Relaxed structures: Sr2ZnO2Br2

Biaxial strain was applied to Sr2ZnO2Br2 in the (100) plane. Positive strain is tensile. Indices refer to the conventional cell of the ordered crystal (C2/m). The atoms and the rest of the lattice relaxed, so that the only stress is the imposed one.

Sr2ZnO2Br2 (C2/m), relaxed in LDA (SIESTA):
{"group": "C2/m", "cell": {"a": 11.371, "b": 3.91, "c": 7.579, "beta": 122.23}, "sites": [["Br", "4i", 0.0721, 0.5, 0.3504], ["O", "4i", 0.1763, 0, 0.0653], ["Sr", "4i", 0.1948, 0, 0.7629], ["Zn", "2a", 0, 0, 0]]}

Sr2ZnO2Br2 (C2/m), -1% biaxial strain in the (100) plane, relaxed in r2SCAN (our DFT code):
{"group": "C2/m", "cell": {"a": 11.544, "b": 3.976, "c": 7.785, "beta": 121.81}, "sites": [["Br", "4i", 0.0737, 0.5, 0.3545], ["O", "4i", 0.1735, 0, 0.0628], ["Sr", "4i", 0.1969, 0, 0.7665], ["Zn", "2a", 0, 0, 0]]}

Sr2ZnO2Br2 (C2/m), -1% biaxial strain in the (100) plane, relaxed in PBEsol (our DFT code):
{"group": "C2/m", "cell": {"a": 11.459, "b": 3.934, "c": 7.679, "beta": 121.76}, "sites": [["Br", "4i", 0.0735, 0.5, 0.3545], ["O", "4i", 0.1745, 0, 0.0635], ["Sr", "4i", 0.1963, 0, 0.7647], ["Zn", "2a", 0, 0, 0]]}

Sr2ZnO2Br2 (C2/m), -1% biaxial strain in the (100) plane, relaxed in LDA (SIESTA):
{"group": "C2/m", "cell": {"a": 11.418, "b": 3.871, "c": 7.503, "beta": 121.86}, "sites": [["Br", "4i", 0.0718, 0.5, 0.3496], ["O", "4i", 0.1754, 0, 0.065], ["Sr", "4i", 0.1949, 0, 0.7611], ["Zn", "2a", 0, 0, 0]]}

Sr2ZnO2Br2 (C2/m), -0.5% biaxial strain in the (100) plane, relaxed in r2SCAN (our DFT code):
{"group": "C2/m", "cell": {"a": 11.52, "b": 3.996, "c": 7.824, "beta": 121.95}, "sites": [["Br", "4i", 0.0736, 0.5, 0.3544], ["O", "4i", 0.174, 0, 0.0631], ["Sr", "4i", 0.1969, 0, 0.7674], ["Zn", "2a", 0, 0, 0]]}

Sr2ZnO2Br2 (C2/m), -0.5% biaxial strain in the (100) plane, relaxed in PBEsol (our DFT code):
{"group": "C2/m", "cell": {"a": 11.434, "b": 3.954, "c": 7.718, "beta": 121.91}, "sites": [["Br", "4i", 0.0734, 0.5, 0.3545], ["O", "4i", 0.175, 0, 0.0638], ["Sr", "4i", 0.1963, 0, 0.7656], ["Zn", "2a", 0, 0, 0]]}

Sr2ZnO2Br2 (C2/m), -0.5% biaxial strain in the (100) plane, relaxed in LDA (SIESTA):
{"group": "C2/m", "cell": {"a": 11.395, "b": 3.89, "c": 7.541, "beta": 122.05}, "sites": [["Br", "4i", 0.072, 0.5, 0.3501], ["O", "4i", 0.1759, 0, 0.0651], ["Sr", "4i", 0.1948, 0, 0.762], ["Zn", "2a", 0, 0, 0]]}

Sr2ZnO2Br2 (C2/m), +0.5% biaxial strain in the (100) plane, relaxed in r2SCAN (our DFT code):
{"group": "C2/m", "cell": {"a": 11.471, "b": 4.036, "c": 7.903, "beta": 122.2}, "sites": [["Br", "4i", 0.0732, 0.5, 0.3539], ["O", "4i", 0.1749, 0, 0.0636], ["Sr", "4i", 0.197, 0, 0.7695], ["Zn", "2a", 0, 0, 0]]}

Sr2ZnO2Br2 (C2/m), +0.5% biaxial strain in the (100) plane, relaxed in PBEsol (our DFT code):
{"group": "C2/m", "cell": {"a": 11.385, "b": 3.994, "c": 7.796, "beta": 122.19}, "sites": [["Br", "4i", 0.0732, 0.5, 0.3544], ["O", "4i", 0.176, 0, 0.0643], ["Sr", "4i", 0.1964, 0, 0.7676], ["Zn", "2a", 0, 0, 0]]}

Sr2ZnO2Br2 (C2/m), +0.5% biaxial strain in the (100) plane, relaxed in LDA (SIESTA):
{"group": "C2/m", "cell": {"a": 11.349, "b": 3.929, "c": 7.616, "beta": 122.4}, "sites": [["Br", "4i", 0.0723, 0.5, 0.3508], ["O", "4i", 0.1768, 0, 0.0654], ["Sr", "4i", 0.1949, 0, 0.7638], ["Zn", "2a", 0, 0, 0]]}

Sr2ZnO2Br2 (C2/m), +1% biaxial strain in the (100) plane, relaxed in r2SCAN (our DFT code):
{"group": "C2/m", "cell": {"a": 11.446, "b": 4.056, "c": 7.942, "beta": 122.32}, "sites": [["Br", "4i", 0.073, 0.5, 0.3536], ["O", "4i", 0.1754, 0, 0.0639], ["Sr", "4i", 0.1971, 0, 0.7705], ["Zn", "2a", 0, 0, 0]]}

Sr2ZnO2Br2 (C2/m), +1% biaxial strain in the (100) plane, relaxed in PBEsol (our DFT code):
{"group": "C2/m", "cell": {"a": 11.36, "b": 4.014, "c": 7.834, "beta": 122.32}, "sites": [["Br", "4i", 0.0731, 0.5, 0.3542], ["O", "4i", 0.1765, 0, 0.0646], ["Sr", "4i", 0.1964, 0, 0.7686], ["Zn", "2a", 0, 0, 0]]}

Sr2ZnO2Br2 (C2/m), +1% biaxial strain in the (100) plane, relaxed in LDA (SIESTA):
{"group": "C2/m", "cell": {"a": 11.326, "b": 3.949, "c": 7.654, "beta": 122.57}, "sites": [["Br", "4i", 0.0724, 0.5, 0.351], ["O", "4i", 0.1773, 0, 0.0656], ["Sr", "4i", 0.1949, 0, 0.7647], ["Zn", "2a", 0, 0, 0]]}

Sr2ZnO2Br2 (C2/m), +1% biaxial strain in the (100) plane, other dimensions held, relaxed in r2SCAN (our DFT code):
{"group": "C2/m", "cell": {"a": 11.527, "b": 4.056, "c": 7.942, "beta": 122.33}, "sites": [["Br", "4i", 0.0728, 0.5, 0.3538], ["O", "4i", 0.1744, 0, 0.063], ["Sr", "4i", 0.198, 0, 0.7709], ["Zn", "2a", 0, 0, 0]]}

Sr2ZnO2Br2 (C2/m), +1% biaxial strain in the (100) plane, other dimensions held, relaxed in PBEsol (our DFT code):
{"group": "C2/m", "cell": {"a": 11.442, "b": 4.014, "c": 7.834, "beta": 122.31}, "sites": [["Br", "4i", 0.0729, 0.5, 0.3543], ["O", "4i", 0.1754, 0, 0.0636], ["Sr", "4i", 0.1973, 0, 0.7691], ["Zn", "2a", 0, 0, 0]]}

Sr2ZnO2Br2 (C2/m), +1% biaxial strain in the (100) plane, other dimensions held, relaxed in LDA (SIESTA):
{"group": "C2/m", "cell": {"a": 11.402, "b": 3.949, "c": 7.654, "beta": 122.49}, "sites": [["Br", "4i", 0.072, 0.5, 0.3508], ["O", "4i", 0.1762, 0, 0.0648], ["Sr", "4i", 0.1958, 0, 0.7652], ["Zn", "2a", 0, 0, 0]]}
